Relaxed structures from a DFT study of an O vacancy near the interface of amorphous HfO2 on amorphous InGaZnO4

They can include metastable forms and reference structures, such as a clean host or a free molecule. Learned potentials proposed many of the starting structures, and made any amorphous part.

A periodic cell (Ga20Hf40In20O159Zn20, charge +2), relaxed in r2SCAN:
259
Lattice="11 0 0 0 11 0 0 0 26.3517" pbc="T T T"
O 7.893 1.071 0.072
O 6.094 8.405 0.074
In 1.758 9.325 0.234
O 4.431 5.723 0.416
O 5.224 0.082 0.457
Ga 0.886 4.365 0.705
O 3.492 8.299 0.653
O 10.375 5.593 0.843
In 9.565 2.162 0.929
Zn 5.306 2.014 0.99
O 0.258 7.966 1.111
O 7.66 9.783 1.521
O 7.251 5.476 1.65
Zn 7.068 7.57 1.562
In 4.889 9.598 1.846
In 1.943 1.063 1.929
O 1.895 5.417 1.931
In 9.75 9.594 1.868
O 0.815 10.306 1.855
O 0.817 2.879 1.989
Zn 7.335 0.593 2.123
O 3.722 2.183 2.175
In 3.695 6.642 2.176
Ga 9.05 5.525 2.253
O 8.855 7.484 2.31
O 6.649 2.411 2.433
Ga 0.728 6.807 2.481
O 9.327 0.807 2.627
O 9.252 3.659 2.663
Zn 6.231 4.236 2.744
O 5.438 7.763 2.734
Zn 2.978 3.815 2.815
O 3.269 10.495 2.855
O 2.064 7.856 3.139
O 4.589 4.91 3.394
O 5.912 10.858 3.44
O 10.534 5.939 3.614
Ga 1.683 9.648 3.586
Zn 4.338 1.011 3.717
In 0.159 3.856 3.805
Zn 8.161 2.507 3.937
O 10.431 9.306 3.93
O 1.274 0.666 4.091
O 2.074 4.065 4.526
O 7.806 5.947 4.508
In 9.217 7.624 4.513
In 10.242 0.389 4.6
In 5.934 7.154 4.659
O 3.826 6.878 4.925
Ga 6.886 10.388 4.905
O 7.37 8.656 4.993
O 8.227 0.69 5.248
O 10.207 2.64 5.179
O 6.858 3.234 5.226
O 3.833 1.805 5.393
In 3.798 4.825 5.427
O 2.17 9.487 5.447
Ga 7.384 4.829 5.934
In 2.104 0.698 6.061
Ga 3.154 8.072 6.103
Zn 5.468 2.197 6.225
O 5.784 5.694 6.299
O 6.056 0.143 6.399
O 10.043 7.538 6.444
O 0.051 10.768 6.49
Zn 0.516 8.823 6.705
O 4.844 8.597 6.765
Ga 10.641 3.052 6.924
Ga 7.783 1 7.12
O 0.176 4.774 7.229
O 3.447 4.426 7.419
O 1.97 7.447 7.355
O 8.437 4.916 7.454
Ga 9.883 6.093 7.518
O 1.032 1.961 7.585
Zn 5.827 7.13 7.618
Ga 4.961 10.232 7.578
O 3.251 10.927 7.726
O 9.237 2.174 7.81
Zn 1.861 5.567 7.787
O 6.521 2.222 7.907
O 8.517 10.563 8.015
In 10.44 0.378 8.425
O 7.327 7.412 8.757
O 0.721 9.548 8.802
Ga 4.387 4.553 9.044
Zn 2.039 2.383 9.114
In 7.912 3.46 9.074
O 4.692 6.506 9.082
O 10.492 6.632 9.228
Ga 2.423 10.192 9.208
O 5.842 10.52 9.172
In 7.721 9.312 9.413
Zn 5.639 1.527 9.624
O 3.922 2.792 9.607
O 6.155 4.497 9.834
O 2.532 5.485 9.751
O 3.72 9.03 9.817
Ga 0.063 8.278 9.965
Ga 3.318 7.201 10.127
O 2.09 0.612 10.299
O 10.124 0.575 10.431
O 9.414 4.052 10.423
In 6.394 6.553 10.477
O 7.413 2.004 10.605
O 9.436 8.763 10.615
Ga 9.729 5.825 10.699
O 1.21 3.049 10.853
O 1.636 7.801 10.912
Ga 4.955 9.979 10.953
Ga 1.781 4.74 11.239
O 6.487 8.878 11.201
O 4.873 0.791 11.354
Zn 0.634 0.403 11.629
In 3.231 2.07 11.574
O 8.2 6.334 11.553
O 4.551 6.715 11.793
In 8.652 0.727 11.899
O 0.218 5.564 11.901
Zn 6.569 2.873 12.075
In 10.35 3.491 12.237
O 3.272 4.156 12.188
In 8.49 8.263 12.524
Ga 2.116 8.426 12.587
O 3.848 9.364 12.553
O 10.473 1.554 12.917
Ga 4.48 5.244 12.944
O 1.158 9.948 12.877
O 7.083 1.361 13.195
O 6.108 4.329 13.189
Zn 5.282 8.165 13.232
O 8.879 10.149 13.151
O 2.377 1.379 13.305
O 10.346 7.699 13.572
Zn 7.662 5.723 13.701
O 6.967 7.489 13.694
O 0.837 3.908 13.849
O 9.319 4.69 13.83
Zn 3.005 10.626 13.817
O 2.112 7.148 13.9
Zn 10.543 9.664 13.979
Hf 0.261 5.974 14.167
Hf 0.892 2.046 14.517
O 4.322 5.38 14.801
Hf 6.674 1.057 15.074
O 4.547 8.259 15.057
O 4.878 2.201 15.36
O 0.063 10.98 15.4
Hf 5.771 4.042 15.499
O 10.164 2.501 15.616
O 7.487 2.798 15.685
O 2.696 10.58 15.679
O 7.264 5.394 15.758
Hf 3.29 6.891 15.762
O 5.32 10.719 15.815
O 8.075 10.914 15.83
O 1.618 5.67 15.899
O 10.125 6.054 15.864
Hf 9.085 4.261 16.009
O 2.126 2.268 16.119
Hf 9.535 0.89 16.615
Hf 3.881 0.998 16.735
Hf 5.639 8.905 16.681
Hf 1.127 9.907 16.863
O 7.291 7.925 17.066
O 2.078 8.052 17.055
O 10.539 8.336 17.162
O 10.857 4.239 17.427
O 5.38 4.325 17.382
Hf 0.435 6.494 17.409
O 4.544 7.305 17.468
Hf 1.745 3.497 17.695
O 8.355 4.592 17.905
O 10.586 10.774 17.943
O 5.57 1.327 18.015
Hf 6.857 5.944 18.028
O 2.447 10.79 18.121
O 9.196 1.95 18.312
Hf 8.86 8.7 18.267
O 3.359 2.405 18.382
O 5.084 9.704 18.499
O 2.069 5.35 18.562
O 7.942 10.458 18.588
O 0.883 2.343 19.018
Hf 3.439 8.502 19.047
Hf 5.196 3.196 19.145
Hf 9.893 3.721 19.221
O 10.527 6.094 19.24
O 8.086 7.102 19.247
O 5.823 5.309 19.627
Hf 6.238 0.23 19.741
Hf 9.61 0.444 19.738
O 1.516 7.919 19.653
Hf 2.487 0.955 19.857
O 9.89 9.109 19.982
O 6.798 2.423 20.112
O 4.49 1.261 20.423
O 8.607 4.678 20.442
Hf 1.334 5.884 20.402
O 4.208 7.546 20.538
O 2.943 9.966 20.523
O 0.514 0.229 20.645
O 9.626 2.252 20.797
O 4.188 3.817 20.789
O 0.327 4.202 20.825
Hf 9.223 6.537 20.938
O 8.026 0.208 20.979
Hf 0.675 9.184 21.119
O 5.946 9.873 21.392
O 2.244 2.116 21.526
Hf 4.711 5.694 21.547
Hf 7.599 3.438 21.697
O 0.11 7.07 21.726
Hf 0.333 2.369 21.925
O 7.962 7.803 21.851
O 2.546 5.966 21.972
O 6.558 5.162 22.213
Hf 4.159 9.234 22.252
Hf 4.152 2.36 22.362
Hf 7.893 9.752 22.399
O 2.074 8.703 22.565
O 10.078 9.581 22.571
O 4.005 0.214 22.835
O 8.963 5.57 22.822
O 6.193 2.416 22.865
O 5.096 7.38 22.999
O 4.176 4.311 23.202
O 8.759 2.87 23.28
O 0.566 0.877 23.457
Hf 7.253 6.698 23.518
Hf 1.552 6.976 23.471
O 0.441 3.466 23.572
O 8.511 0.091 24.029
O 7.229 8.751 24.088
O 3.311 2.13 24.323
Hf 9.699 4.432 24.383
Hf 10.399 10.445 24.406
O 3.986 9.255 24.466
O 6.128 0.324 24.556
Hf 7.326 2.01 24.599
O 0.099 6.048 24.581
O 2.97 6.367 24.701
O 5.896 5.843 24.835
Hf 4.14 0.236 24.871
O 0.63 8.646 24.876
Hf 1.225 2.062 25.022
Hf 4.027 4.354 25.178
O 8.507 6.351 25.207
Hf 4.618 7.434 25.305
O 8.244 3.624 25.62
O 5.601 3.078 25.731
Hf 7.282 10.036 25.782
O 10.823 0.787 25.944
O 10.753 3.317 25.941
Hf 10.167 7.287 25.87
O 9.31 9.249 25.899
O 2.271 3.716 25.993
O 2.408 0.393 26.103
Zn 6.892 4.894 26.206

A periodic cell (Ga20Hf40In20O159Zn20), relaxed in r2SCAN:
259
Lattice="11 0 0 0 11 0 0 0 26.3517" pbc="T T T"
O 7.902 1.049 0.048
O 6.056 8.372 0.086
In 1.713 9.287 0.264
O 5.173 0.066 0.445
O 4.374 5.686 0.394
O 3.448 8.255 0.635
Ga 0.815 4.313 0.706
O 10.29 5.53 0.791
Zn 5.212 2.007 1.018
In 9.57 2.091 0.966
O 0.221 7.896 1.111
O 7.615 9.782 1.508
Zn 6.971 7.5 1.607
O 7.162 5.426 1.698
In 4.827 9.569 1.829
O 0.716 10.265 1.848
In 1.858 1.022 1.926
O 1.814 5.353 1.941
In 9.673 9.519 1.9
O 0.688 2.804 1.954
Zn 7.263 0.585 2.1
O 3.625 2.147 2.188
Ga 8.983 5.502 2.225
In 3.646 6.572 2.177
O 8.786 7.456 2.282
O 6.61 2.402 2.352
Ga 0.682 6.767 2.51
O 9.206 3.644 2.649
O 9.249 0.807 2.688
O 5.342 7.747 2.768
O 3.177 10.451 2.817
Zn 2.938 3.777 2.885
Zn 6.223 4.187 2.966
O 2.025 7.827 3.111
O 4.504 4.891 3.416
O 5.828 10.844 3.41
O 10.452 5.921 3.612
Ga 1.603 9.605 3.596
Zn 4.216 0.938 3.727
In 0.074 3.812 3.807
Zn 8.16 2.431 3.889
O 10.343 9.257 3.952
O 1.178 0.62 4.098
O 7.673 5.984 4.513
O 1.971 4.015 4.557
In 9.131 7.58 4.572
In 10.18 0.323 4.679
In 5.769 7.179 4.736
Ga 6.807 10.377 4.878
O 6.775 3.293 5.021
O 3.641 6.781 4.994
O 7.287 8.65 4.986
O 8.158 0.682 5.247
O 10.176 2.655 5.262
O 3.719 1.754 5.391
O 2.065 9.454 5.424
In 3.685 4.74 5.521
Ga 7.296 4.827 5.903
In 1.986 0.653 6.092
Zn 5.415 2.192 6.078
Ga 2.962 8.022 6.118
O 5.648 5.595 6.311
O 5.951 0.119 6.351
O 9.9 7.531 6.547
O 10.972 10.718 6.623
O 4.73 8.515 6.662
Ga 10.622 3.139 7.002
Zn 0.325 8.801 6.966
Ga 7.761 1.035 7.09
O 8.31 4.957 7.445
Ga 4.805 10.175 7.445
O 1.837 7.519 7.499
O 0.986 1.973 7.634
O 3.236 4.427 7.552
O 0 4.848 7.613
Zn 5.583 7.032 7.627
O 6.467 2.271 7.721
O 3.065 10.733 7.706
O 9.196 2.221 7.825
Ga 9.68 6.221 7.789
Zn 1.74 5.623 7.961
O 8.448 10.688 8.135
In 10.388 0.466 8.569
O 7.188 7.336 8.654
In 7.786 3.503 8.938
Zn 2.163 2.274 9.078
Ga 4.254 4.491 9.145
O 4.492 6.459 9.121
O 5.667 10.376 9.054
In 7.52 9.244 9.247
O 0.445 9.566 9.19
Ga 2.258 9.979 9.215
Zn 5.611 1.363 9.431
O 4.036 2.626 9.549
O 10.051 6.931 9.528
O 3.559 8.873 9.896
O 6.029 4.486 9.963
O 2.541 5.277 10.087
O 2.319 0.454 10.295
O 7.223 1.949 10.339
Ga 3.137 7.082 10.342
In 6.236 6.583 10.427
O 10.129 1.206 10.569
O 8.799 4.089 10.724
Ga 10.789 8.511 10.717
O 9.033 9.424 10.762
O 1.484 2.749 10.902
Ga 9.459 5.835 10.879
Ga 4.791 9.836 10.942
O 1.528 7.673 11.191
O 6.273 8.714 11.172
O 5.211 0.541 11.387
In 8.338 0.55 11.394
Zn 0.784 0.809 11.478
In 3.572 1.746 11.514
Ga 1.733 4.429 11.52
Zn 7.004 3.339 11.73
O 10.973 5.141 11.71
O 7.915 6.494 11.65
O 4.418 6.69 11.843
In 9.998 3.195 12.338
O 0.598 9.961 12.345
O 3.462 3.699 12.443
O 10.18 7.578 12.51
In 8.185 8.55 12.551
Ga 1.933 8.696 12.714
O 3.675 9.398 12.663
Ga 4.502 5.139 12.783
O 8.248 2.15 12.927
O 6.18 4.418 13.114
Zn 5.162 8.131 13.246
O 8.055 10.554 13.214
O 0.398 1.889 13.271
O 3.044 1.179 13.48
O 1.426 4.585 13.513
Zn 7.561 5.872 13.586
Hf 0.122 6.163 13.657
O 9.37 4.864 13.783
O 6.904 7.683 13.896
Zn 0.079 10.958 13.972
O 1.818 7.401 14.098
Hf 2.143 2.786 14.176
Zn 3.32 10.461 14.416
O 4.356 5.623 14.591
Hf 7.936 0.973 14.702
O 6.248 2.275 15.099
O 4.443 8.489 15.062
O 1.435 10.165 15.154
O 9.759 0.309 15.337
Hf 5.609 4.161 15.318
O 3.716 3.034 15.636
O 7.241 5.321 15.579
O 10.534 6.137 15.622
O 9.002 2.645 15.668
Hf 3.262 6.952 15.715
O 1.187 2.357 15.876
Hf 9.139 4.604 15.925
O 6.676 10.82 15.855
O 2.083 5.33 16.225
O 4.089 10.768 16.168
Hf 4.992 1.421 16.512
Hf 5.641 9.215 16.595
Hf 10.467 1.669 16.776
Hf 0.923 9.603 16.957
O 1.993 7.833 17.092
O 7.19 7.958 17.078
O 10.824 4.113 17.282
O 5.568 4.235 17.314
O 10.458 8.142 17.267
Hf 2.13 3.493 17.368
Hf 0.566 6.3 17.403
O 4.52 7.38 17.414
O 8.394 4.862 17.799
O 10.581 10.866 17.779
Hf 6.757 6.036 18.002
O 6.042 1.472 18.138
O 3.604 2.294 18.151
O 2.283 10.287 18.224
O 9.277 2.033 18.34
Hf 8.775 8.654 18.275
O 1.064 2.148 18.533
O 5.17 9.77 18.552
O 7.94 10.426 18.62
O 2.026 5.12 18.676
Hf 3.449 8.543 18.99
Hf 5.301 3.24 19.211
Hf 9.94 3.787 19.232
O 10.545 5.991 19.222
O 8.018 7.114 19.301
Hf 9.606 0.42 19.645
Hf 2.556 0.877 19.613
O 5.745 5.357 19.582
O 1.567 7.83 19.693
Hf 6.305 0.185 19.815
O 9.937 9.112 19.91
O 4.545 1.263 20.322
O 6.837 2.528 20.266
O 8.573 4.659 20.367
Hf 1.337 5.814 20.425
O 0.524 0.212 20.534
O 4.217 7.601 20.562
O 2.986 9.975 20.558
O 9.71 2.211 20.756
O 4.163 3.826 20.768
O 0.38 4.071 20.766
Hf 9.203 6.499 20.931
O 8.077 0.184 20.987
Hf 0.703 9.185 21.064
O 2.272 2.009 21.324
Hf 4.649 5.733 21.542
O 5.99 9.848 21.451
O 0.071 7.003 21.721
Hf 7.628 3.535 21.811
Hf 0.386 2.232 21.883
O 8.017 7.766 21.903
O 2.534 5.962 21.989
O 6.493 5.208 22.184
Hf 4.147 9.225 22.233
Hf 4.131 2.335 22.312
Hf 7.917 9.733 22.42
O 10.108 9.553 22.538
O 2.047 8.693 22.556
O 4.038 0.22 22.809
O 8.884 5.39 22.75
O 6.163 2.462 22.897
O 5.057 7.357 23.019
O 4.121 4.288 23.181
O 8.755 2.775 23.331
O 0.605 0.784 23.428
O 0.422 3.373 23.527
Hf 7.205 6.679 23.533
Hf 1.506 6.979 23.472
O 8.507 0.011 24.028
O 7.178 8.721 24.087
O 3.252 2.106 24.27
Hf 9.66 4.381 24.402
Hf 10.401 10.385 24.397
O 0.062 5.999 24.547
O 3.962 9.249 24.454
O 6.113 0.302 24.559
Hf 7.28 2.004 24.622
O 2.925 6.347 24.69
O 5.864 5.817 24.847
Hf 4.115 0.223 24.86
O 0.612 8.591 24.877
Hf 1.187 2.024 24.994
O 8.504 6.34 25.119
Hf 3.95 4.329 25.152
Hf 4.579 7.414 25.3
O 8.133 3.668 25.581
O 5.51 3.048 25.734
Hf 7.262 10.004 25.777
O 10.802 0.737 25.91
O 10.685 3.259 25.911
Hf 10.138 7.244 25.858
O 9.284 9.195 25.886
O 2.202 3.682 25.975
O 2.377 0.355 26.091
Zn 6.716 4.802 26.295

A periodic cell (Ga20Hf40In20O159Zn20), relaxed in r2SCAN:
259
Lattice="11 0 0 0 11 0 0 0 26.3517" pbc="T T T"
O 7.968 1.031 0.048
O 6.137 8.372 0.086
In 1.778 9.297 0.279
O 4.45 5.712 0.433
O 5.246 0.08 0.464
Ga 0.891 4.354 0.727
O 3.513 8.265 0.664
O 10.356 5.567 0.815
In 9.582 2.162 0.938
Zn 5.277 2.025 1.034
O 0.249 7.937 1.125
O 7.651 9.791 1.523
Zn 7.017 7.499 1.612
O 7.22 5.429 1.69
In 4.885 9.587 1.841
O 0.771 10.296 1.845
In 1.895 1.055 1.931
In 9.722 9.579 1.874
O 0.789 2.873 2.003
O 1.872 5.416 1.953
Zn 7.318 0.612 2.071
O 3.685 2.155 2.199
Ga 9.036 5.516 2.22
In 3.689 6.612 2.221
O 6.698 2.442 2.339
O 8.831 7.471 2.287
Ga 0.708 6.803 2.514
O 9.312 0.821 2.639
O 9.256 3.663 2.655
O 5.407 7.77 2.781
O 3.218 10.462 2.816
Zn 2.969 3.781 2.88
Zn 6.24 4.221 2.955
O 2.03 7.878 3.129
O 4.52 4.9 3.431
O 5.855 10.896 3.379
O 10.487 5.939 3.618
Ga 1.627 9.658 3.598
Zn 4.219 0.935 3.744
In 0.118 3.854 3.827
Zn 8.167 2.479 3.904
O 10.374 9.304 3.932
O 1.222 0.658 4.095
O 7.679 6.031 4.527
In 9.141 7.628 4.514
In 10.191 0.391 4.624
O 2.019 4.058 4.552
In 5.818 7.266 4.78
Ga 6.837 10.439 4.842
O 3.701 6.889 4.902
O 6.723 3.347 4.982
O 7.325 8.719 4.955
O 8.153 0.75 5.21
O 10.159 2.653 5.197
O 3.7 1.755 5.393
O 2.114 9.521 5.433
In 3.671 4.878 5.515
Ga 7.252 4.856 5.89
In 1.993 0.666 6.139
Zn 5.382 2.217 6.066
Ga 3.004 8.062 6.095
O 5.932 0.147 6.29
O 5.642 5.68 6.303
O 9.903 7.554 6.463
O 10.96 10.786 6.516
O 4.752 8.532 6.695
Zn 0.368 8.848 6.803
Ga 10.549 3.083 6.965
Ga 7.693 1.02 7.101
O 0.059 4.809 7.297
O 1.795 7.484 7.327
O 8.318 4.891 7.381
O 3.292 4.616 7.516
Ga 9.727 6.111 7.548
Ga 4.852 10.203 7.472
O 0.922 1.971 7.644
O 6.421 2.312 7.673
Zn 5.538 7.022 7.735
O 9.132 2.186 7.781
O 3.121 10.794 7.784
Zn 1.702 5.665 8.001
O 8.453 10.596 7.981
In 10.338 0.429 8.507
O 7.189 7.29 8.662
O 0.581 9.578 8.826
In 7.693 3.507 8.973
O 5.775 10.493 8.991
Zn 1.929 2.354 9.201
Ga 4.149 4.604 9.232
In 7.526 9.236 9.22
O 4.486 6.57 9.274
O 10.313 6.642 9.257
Ga 2.34 10.101 9.343
Zn 5.339 1.44 9.424
O 3.803 2.743 9.474
O 5.987 4.529 10.014
O 2.417 5.485 9.973
Ga 10.876 8.307 9.993
O 3.58 9.031 10.172
O 1.822 0.542 10.328
O 7.004 2.042 10.298
O 9.181 3.966 10.351
O 9.911 1.012 10.48
O 9.233 8.952 10.466
In 6.27 6.656 10.553
Ga 3.139 7.224 10.591
Ga 9.621 5.699 10.706
O 1.261 2.967 11.003
O 6.465 8.812 11.048
O 1.33 7.937 11.066
O 4.716 0.683 11.163
Ga 4.931 9.869 11.257
In 8.107 0.833 11.531
Ga 1.852 4.645 11.536
O 8.163 6.429 11.521
Zn 0.367 0.333 11.671
In 3.101 1.806 11.693
Zn 6.072 3.273 11.754
O 10.999 5.211 11.826
O 4.546 6.802 11.945
In 10.281 3.182 12.02
O 3.716 3.806 12.037
In 8.638 8.452 12.48
O 10.645 9.784 12.579
O 6.884 1.882 12.922
O 2.225 5.849 12.927
Ga 4.092 5.343 13.046
Ga 1.007 8.525 12.958
O 7.897 10.444 13.037
O 10.298 1.452 13.129
O 4.565 9.665 13.058
O 2.087 0.848 13.247
O 6.023 4.532 13.324
Zn 7.654 5.703 13.417
O 10.541 7.365 13.357
Zn 5.473 8.109 13.622
O 9.217 4.521 13.724
O 0.838 3.626 13.778
O 7.272 7.55 13.784
Zn 2.819 9.883 13.854
Hf 0.368 5.639 13.985
Zn 9.718 10.717 14
Hf 6.79 0.867 14.613
Hf 0.961 1.839 14.597
O 4.222 5.279 14.866
O 4.967 1.943 15.155
Hf 5.639 3.892 15.347
O 0.188 0.021 15.516
O 7.439 2.624 15.507
O 4.727 7.803 15.461
O 8.384 10.959 15.504
Hf 8.968 4.05 15.704
O 10.249 5.731 15.746
O 1.786 5.983 15.659
O 10.221 2.451 15.765
O 2.902 10.469 15.758
O 5.654 10.57 15.839
O 7.083 5.179 15.998
O 2.324 2.193 16.074
Hf 3.662 6.366 16.494
Hf 4.161 0.838 16.633
Hf 9.619 0.815 16.752
Hf 5.831 8.8 16.815
Hf 1.318 9.739 16.854
O 4.367 4.165 17.085
O 7.593 7.967 17.053
O 10.727 8.2 17.065
Hf 0.524 6.3 17.209
O 2.394 7.981 17.249
O 0.411 4.184 17.487
Hf 2.255 3.431 17.656
O 8.879 4.561 17.723
Hf 7.428 5.904 17.928
O 4.869 7.305 17.931
O 5.877 1.369 17.982
O 10.687 10.59 17.979
Hf 9.167 8.767 18.245
O 2.472 10.493 18.291
O 9.435 1.926 18.411
O 3.562 2.016 18.36
O 2.39 5.519 18.408
O 8.168 10.536 18.448
O 5.196 9.825 18.537
O 1.201 2.319 19.049
O 6.213 4.875 18.957
Hf 5.343 3.09 19.079
Hf 10.273 3.684 19.137
Hf 3.545 8.556 19.091
O 10.772 6.074 19.214
O 8.397 7.15 19.244
Hf 6.404 0.25 19.72
Hf 9.795 0.425 19.81
O 1.656 7.977 19.787
Hf 2.633 0.88 19.859
O 10.034 9.147 20.044
O 6.951 2.395 20.16
O 8.816 4.628 20.296
Hf 1.54 5.953 20.281
O 4.689 1.25 20.455
O 0.68 0.221 20.697
O 4.384 3.896 20.716
O 4.237 7.477 20.66
O 3.121 9.96 20.672
O 9.839 2.246 20.843
O 0.579 4.214 20.786
O 8.165 0.138 20.946
Hf 9.408 6.462 20.918
Hf 0.811 9.195 21.202
O 6.087 9.819 21.43
O 2.441 2.087 21.534
Hf 7.785 3.5 21.661
O 0.221 7.039 21.738
Hf 4.642 5.701 21.753
Hf 0.536 2.41 21.918
O 8.142 7.73 21.873
O 6.605 5.219 22.03
O 2.55 5.883 22.028
Hf 4.282 9.237 22.297
Hf 4.307 2.332 22.356
Hf 8.006 9.685 22.384
O 10.193 9.558 22.613
O 8.985 5.394 22.745
O 2.177 8.672 22.661
O 4.149 0.229 22.865
O 6.329 2.483 22.869
O 5.169 7.344 23.09
O 4.231 4.279 23.235
O 8.868 2.826 23.291
O 0.658 0.869 23.472
Hf 7.308 6.652 23.488
Hf 1.585 6.936 23.477
O 0.545 3.474 23.589
O 8.572 0.065 24.005
O 7.299 8.712 24.071
O 3.383 2.127 24.341
Hf 9.747 4.403 24.401
Hf 10.465 10.449 24.426
O 4.088 9.253 24.505
O 6.192 0.324 24.571
Hf 7.432 1.97 24.563
O 0.136 6.029 24.592
O 3.026 6.326 24.699
Hf 4.198 0.236 24.908
O 5.968 5.789 24.851
O 0.659 8.636 24.915
Hf 1.284 2.047 25.036
O 8.581 6.316 25.114
Hf 4.045 4.325 25.225
Hf 4.674 7.394 25.329
O 8.272 3.6 25.619
O 5.61 3.079 25.78
Hf 7.319 10.009 25.775
O 10.79 3.297 25.939
Hf 10.19 7.28 25.863
O 9.335 9.242 25.905
O 10.872 0.79 25.959
O 2.304 3.692 26.048
O 2.44 0.369 26.115
Zn 6.844 4.764 26.277
